Relaxed structures from a DFT study of these cases:
- Zn in place of one Si atom in the top plane of the Si-terminated hexagonal MoSi2(10-11) surface
- Zn in place of one Si atom 0.6 Å below the Si-terminated hexagonal MoSi2(10-11) surface
- Zn in place of one Si atom 2.7 Å below the Si-terminated hexagonal MoSi2(10-11) surface
- Zn in place of one Si atom 4.5 Å below the Si-terminated hexagonal MoSi2(10-11) surface

They can include metastable forms, forms that only their symmetry keeps from distorting, and reference structures, such as a clean host or a free molecule. Many lattices were held, and may come from another functional. Learned potentials proposed many of the starting structures, and made any amorphous part.

A slab (18 Mo, 39 Si and 1 Zn atoms), relaxed in rev-vdW-DF2 with the first 18 atoms held:
58
Lattice="8.0505 0 0 -2.6412 8.8361 0 0 0 23.8" pbc="T T F"
Si 4.406 2.539 5.5
Si 6.859 3.272 5.518
Si 3.085 6.957 5.5
Si 5.538 7.69 5.518
Si 1.932 0.578 6.096
Si 0.611 4.996 6.096
Mo 4.406 0.114 6.648
Si 6.879 0.835 6.639
Mo 3.085 4.532 6.648
Si 5.559 5.253 6.639
Mo 0.622 2.592 7.217
Mo -0.699 7.01 7.217
Si 3.085 2.107 7.795
Mo 5.548 2.862 7.786
Si 1.764 6.525 7.795
Mo 4.228 7.28 7.786
Si 0.632 0.189 8.338
Si -0.689 4.607 8.338
Si 5.498 0.481 8.893
Si 1.747 4.175 8.875
Si 4.177 4.894 8.898
Si 0.428 8.592 8.871
Si 7.313 2.184 9.502
Si 5.988 6.6 9.498
Si 2.882 6.86 10.049
Mo 1.734 1.718 10.071
Si 4.205 2.441 10.05
Mo 0.409 6.139 10.067
Mo 5.987 4.206 10.605
Mo 4.655 8.627 10.606
Mo 4.183 0.04 11.184
Si 0.401 3.703 11.237
Mo 2.856 4.466 11.195
Si -0.92 8.126 11.211
Si 5.959 1.779 11.747
Si 4.643 6.184 11.735
Si 0.335 1.346 12.336
Si -0.975 5.768 12.314
Si 2.791 2.1 12.388
Si 1.5 6.495 12.386
Si 4.589 3.809 13.034
Si 3.274 8.234 13.022
Mo 7.026 3.316 13.385
Mo 5.721 7.725 13.36
Si 0.139 8.471 13.525
Si 1.449 4.047 13.605
Mo 4.592 1.351 14.05
Mo 3.324 5.777 14.097
Mo 1.445 1.598 14.533
Mo 0.115 6.106 14.519
Si 5.804 5.34 14.711
Si 7.077 0.939 14.792
Si 3.236 3.309 15.192
Si 1.906 7.79 15.173
Si 4.522 7.482 15.725
Si -1.178 8.016 15.744
Si 5.804 2.911 15.791
Zn 0.248 3.655 15.963

A slab (18 Mo, 39 Si and 1 Zn atoms), relaxed in rev-vdW-DF2 with the first 18 atoms held:
58
Lattice="8.0505 0 0 -2.6412 8.8361 0 0 0 23.8" pbc="T T F"
Si 4.406 2.539 5.5
Si 6.859 3.272 5.518
Si 3.085 6.957 5.5
Si 5.538 7.69 5.518
Si 1.932 0.578 6.096
Si 0.611 4.996 6.096
Mo 4.406 0.114 6.648
Si 6.879 0.835 6.639
Mo 3.085 4.532 6.648
Si 5.559 5.253 6.639
Mo 0.622 2.592 7.217
Mo -0.699 7.01 7.217
Si 3.085 2.107 7.795
Mo 5.548 2.862 7.786
Si 1.764 6.525 7.795
Mo 4.228 7.28 7.786
Si 0.632 0.189 8.338
Si -0.689 4.607 8.338
Si 5.499 0.483 8.895
Si 1.747 4.172 8.875
Si 4.175 4.891 8.897
Si 0.427 8.595 8.869
Si 7.311 2.189 9.507
Si 5.985 6.598 9.497
Si 2.876 6.858 10.047
Mo 1.729 1.719 10.074
Si 4.199 2.44 10.058
Mo 0.406 6.135 10.071
Mo 5.981 4.205 10.612
Mo 4.654 8.623 10.608
Mo 4.177 0.044 11.183
Si 0.41 3.714 11.243
Mo 2.86 4.455 11.187
Si -0.923 8.122 11.208
Si 5.955 1.774 11.746
Si 4.631 6.189 11.736
Si 0.337 1.348 12.311
Si -0.982 5.761 12.323
Si 2.797 2.096 12.427
Si 1.463 6.503 12.385
Si 4.576 3.81 13.045
Si 3.269 8.223 13.004
Mo 7.05 3.312 13.378
Mo 5.73 7.728 13.364
Si 0.134 8.472 13.521
Si 1.525 4.034 13.642
Mo 3.28 5.855 14.019
Mo 4.637 1.323 14.073
Mo 1.36 1.597 14.524
Mo 0.074 6.053 14.547
Si 7.069 0.904 14.745
Si 5.714 5.316 14.757
Si 1.879 7.771 15.155
Zn 3.264 3.267 15.412
Si 5.826 3.026 15.725
Si 4.513 7.447 15.714
Si -1.18 8.035 15.746
Si 0.135 3.58 15.765

A slab (18 Mo, 39 Si and 1 Zn atoms), relaxed in rev-vdW-DF2 with the first 18 atoms held:
58
Lattice="8.0505 0 0 -2.6412 8.8361 0 0 0 23.8" pbc="T T F"
Si 4.406 2.539 5.5
Si 6.859 3.272 5.518
Si 3.085 6.957 5.5
Si 5.538 7.69 5.518
Si 1.932 0.578 6.096
Si 0.611 4.996 6.096
Mo 4.406 0.114 6.648
Si 6.879 0.835 6.639
Mo 3.085 4.532 6.648
Si 5.559 5.253 6.639
Mo 0.622 2.592 7.217
Mo -0.699 7.01 7.217
Si 3.085 2.107 7.795
Mo 5.548 2.862 7.786
Si 1.764 6.525 7.795
Mo 4.228 7.28 7.786
Si 0.632 0.189 8.338
Si -0.689 4.607 8.338
Si 5.493 0.477 8.892
Si 1.746 4.173 8.874
Si 4.173 4.899 8.9
Si 0.421 8.594 8.861
Si 7.297 2.183 9.511
Si 5.982 6.59 9.51
Mo 1.725 1.727 10.065
Si 4.207 2.434 10.056
Mo 0.407 6.125 10.072
Si 2.878 6.865 10.067
Mo 5.964 4.201 10.62
Mo 4.673 8.626 10.583
Mo 4.124 0.047 11.152
Si 0.391 3.697 11.216
Mo 2.856 4.46 11.196
Si -0.926 8.107 11.22
Si 5.941 1.715 11.775
Si 4.617 6.223 11.781
Si 0.33 1.325 12.327
Si -0.966 5.762 12.32
Si 2.791 2.088 12.39
Si 1.5 6.523 12.41
Si 4.593 3.81 13.012
Zn 3.298 8.222 12.969
Mo 7.046 3.299 13.374
Mo -2.243 7.705 13.4
Si 1.463 4.053 13.525
Si 0.171 8.49 13.531
Mo 4.587 1.416 14.124
Mo 3.302 5.728 14.122
Mo 1.404 1.641 14.55
Mo 0.097 6.05 14.557
Si 7.059 0.909 14.736
Si 5.769 5.337 14.765
Si 1.923 7.757 15.125
Si 3.21 3.345 15.165
Si 5.858 3.016 15.743
Si 0.146 3.627 15.749
Si 4.516 7.456 15.713
Si -1.17 8.033 15.775

A slab (18 Mo, 39 Si and 1 Zn atoms), relaxed in rev-vdW-DF2 with the first 18 atoms held:
58
Lattice="8.0505 0 0 -2.6412 8.8361 0 0 0 23.8" pbc="T T F"
Si 4.406 2.539 5.5
Si 6.859 3.272 5.518
Si 3.085 6.957 5.5
Si 5.538 7.69 5.518
Si 1.932 0.578 6.096
Si 0.611 4.996 6.096
Mo 4.406 0.114 6.648
Si 6.879 0.835 6.639
Mo 3.085 4.532 6.648
Si 5.559 5.253 6.639
Mo 0.622 2.592 7.217
Mo -0.699 7.01 7.217
Si 3.085 2.107 7.795
Mo 5.548 2.862 7.786
Si 1.764 6.525 7.795
Mo 4.228 7.28 7.786
Si 0.632 0.189 8.338
Si -0.689 4.607 8.338
Si 5.501 0.485 8.898
Si 1.721 4.163 8.923
Si 4.151 4.903 8.893
Si 0.426 8.589 8.877
Si 7.313 2.194 9.528
Si 5.974 6.598 9.502
Mo 0.402 6.185 10.046
Mo 1.748 1.675 10.051
Si 4.199 2.427 10.054
Si 2.88 6.862 10.051
Mo 5.909 4.209 10.588
Mo 4.643 8.621 10.617
Mo 4.177 0.042 11.202
Zn 0.383 3.727 11.199
Mo 2.898 4.477 11.204
Si -0.934 8.117 11.218
Si 5.963 1.787 11.742
Si 4.643 6.195 11.736
Si 0.326 1.373 12.319
Si -0.972 5.72 12.303
Si 2.767 2.094 12.383
Si 1.47 6.484 12.38
Si 4.563 3.804 13.032
Si 3.255 8.227 13.023
Mo 6.992 3.298 13.437
Mo 5.712 7.722 13.376
Si 1.433 4.042 13.505
Si 0.132 8.462 13.527
Mo 4.585 1.356 14.09
Mo 3.27 5.776 14.09
Mo 0.077 6.049 14.545
Mo 1.398 1.621 14.555
Si 7.052 0.918 14.775
Si 5.737 5.329 14.763
Si 3.19 3.345 15.166
Si 1.882 7.761 15.172
Si 4.496 7.463 15.737
Si -1.199 8.021 15.748
Si 5.801 3.035 15.773
Si 0.124 3.608 15.762
